Relaxed surfaces of BaCa2O3 (P-3m1)

Miller indices refer to the conventional cell with roughly a = 3.6 Å, c = 8.6 Å. A slab's termination, or an adsorbate's site, needn't be the most stable one. Unless it was free, the lattice is the bulk crystal's, which may come from another functional.

A (01-12) slab (5 Ba, 10 Ca and 15 O atoms), relaxed in r2SCAN:
30
Lattice="3.5463 0 0 0 10.764 0 0 0 26.1775" pbc="T T F"
Ba 0 10.656 7.76
O 1.773 1.974 7.991
Ca 0 3.728 8.147
O 1.773 5.415 8.222
O 1.773 8.744 8.181
Ca 0 7.089 8.271
Ba 1.773 1.682 10.52
O 0 3.778 10.454
O 0 10.491 10.523
Ca 1.773 5.442 10.567
O 0 7.16 10.595
Ca 1.773 8.869 10.582
O 1.773 5.543 12.964
Ca 0 7.209 13.004
Ba 0 3.505 13.089
O 1.773 8.887 13.089
O 1.773 1.467 13.213
Ca 0 10.566 13.173
Ca 1.773 1.568 15.61
Ca 1.773 8.905 15.595
O 0 10.614 15.583
O 0 3.232 15.723
Ba 1.773 5.328 15.657
O 0 7.284 15.654
Ca 0 10.686 17.907
O 1.773 1.595 17.955
Ca 0 3.283 18.03
O 1.773 9.03 17.996
O 1.773 5.036 18.186
Ba 0 7.118 18.418

A (01-11) slab (10 Ba, 20 Ca and 30 O atoms), relaxed in r2SCAN:
60
Lattice="7.0927 0 0 -1.7732 9.3577 0 0 0 30.3055" pbc="T T F"
Ba 0.007 0.752 7.376
O 1.608 2.246 8.345
O 5.488 2.244 8.342
Ca 3.553 3.62 8.934
Ca -0.003 3.768 9.068
O 1.787 5.295 9.543
O 5.301 5.278 9.578
O 5.329 8.58 9.614
Ca 0.007 6.843 10.001
Ca 3.534 6.799 9.986
Ba 1.806 0.942 10.541
Ba 5.288 0.92 10.533
O 1.77 8.332 10.488
O 3.54 2.985 11.156
O 0.009 3.004 11.254
Ca 1.786 4.572 11.78
Ca 5.309 4.576 11.79
O -0.045 6.249 12.282
O 3.587 6.241 12.29
Ca 1.774 7.83 12.786
Ca 5.319 7.805 12.954
O 1.74 0.034 13.274
O 5.353 0.035 13.257
Ba 0 2.008 13.644
Ba 3.548 1.979 13.619
O 1.788 4.01 14.11
O 5.305 3.988 14.16
Ca 0.002 5.557 14.637
Ca 3.544 5.553 14.64
O 1.77 7.198 15.147
O 5.323 7.199 15.158
Ca -0.002 8.841 15.669
Ca 3.548 8.845 15.665
O 3.561 1.052 16.146
O -0.015 1.03 16.196
Ba 1.773 3.032 16.661
Ba 5.318 3.061 16.686
O 0.033 5.006 17.031
O 3.513 5.005 17.048
Ca 1.774 6.593 17.352
Ca 5.318 6.568 17.52
O 0.045 8.149 18.024
O 3.506 8.157 18.016
Ca -0.012 0.467 18.526
Ca 3.557 0.464 18.515
O 1.764 2.036 19.051
O 5.326 2.055 19.149
Ba -0.033 4.098 19.764
Ba 3.578 4.12 19.772
O 5.323 6.065 19.817
Ca -0.007 7.555 20.304
Ca 3.559 7.599 20.32
O 1.764 5.817 20.692
O 1.792 9.119 20.727
O 5.306 9.103 20.763
Ca 1.776 1.272 21.237
Ca 5.313 1.42 21.372
O 0.165 2.794 21.96
O 3.378 2.796 21.963
Ba 1.766 4.288 22.929

A (01-13) slab (10 Ba, 20 Ca and 30 O atoms), relaxed in r2SCAN:
60
Lattice="7.0927 0 0 -1.7732 12.7682 0 0 0 26.431" pbc="T T F"
Ba 5.323 12.091 7.797
O -0.147 10.606 8.576
O 3.696 10.61 8.578
Ca 1.775 9.29 8.854
Ca 5.32 9.019 9.003
O 0.02 7.49 9.212
O 3.524 7.496 9.204
Ca 5.316 5.848 9.415
Ca 1.777 5.932 9.406
O -0.016 4.133 9.572
O 3.554 4.166 9.596
Ba 1.811 2.138 9.809
Ba 5.277 2.114 9.815
O 0.003 0.224 10.27
O 3.543 0.31 10.585
Ca 0.037 11.413 10.811
Ca 3.512 11.408 10.813
O 1.773 9.739 11.181
O 5.32 9.676 11.243
Ca 0.02 8.059 11.478
Ca 3.527 8.055 11.479
O 1.781 6.416 11.681
O 5.312 6.403 11.658
Ba 0.006 4.405 12.105
Ba 3.543 4.393 12.144
O 1.742 2.436 12.452
O 5.351 2.437 12.45
Ca 0.001 0.809 12.864
Ca 3.545 0.817 12.866
O 0 11.925 13.215
O 3.546 11.925 13.215
Ca 1.773 10.272 13.567
Ca 5.321 10.264 13.565
O 0.031 8.645 13.979
O 3.515 8.644 13.981
Ba 1.767 6.676 14.326
Ba 5.323 6.688 14.287
O -0.008 4.665 14.75
O 3.554 4.678 14.773
Ca 1.753 3.022 14.953
Ca 5.339 3.026 14.952
O 0 1.342 15.25
O 3.546 1.405 15.188
Ca -0.037 12.436 15.62
Ca 3.581 12.441 15.618
O 5.323 10.771 15.846
O 1.77 10.857 16.161
Ba -0.038 8.943 16.622
Ba 3.589 8.967 16.616
O 5.312 6.915 16.835
O 1.789 6.948 16.859
Ca -0.003 5.149 17.025
Ca 3.55 5.234 17.016
O 1.753 3.592 17.219
O 5.342 3.585 17.227
Ca 3.546 2.063 17.428
Ca -0.002 1.791 17.577
O 1.92 0.475 17.855
O 5.17 0.471 17.853
Ba 1.77 11.758 18.634
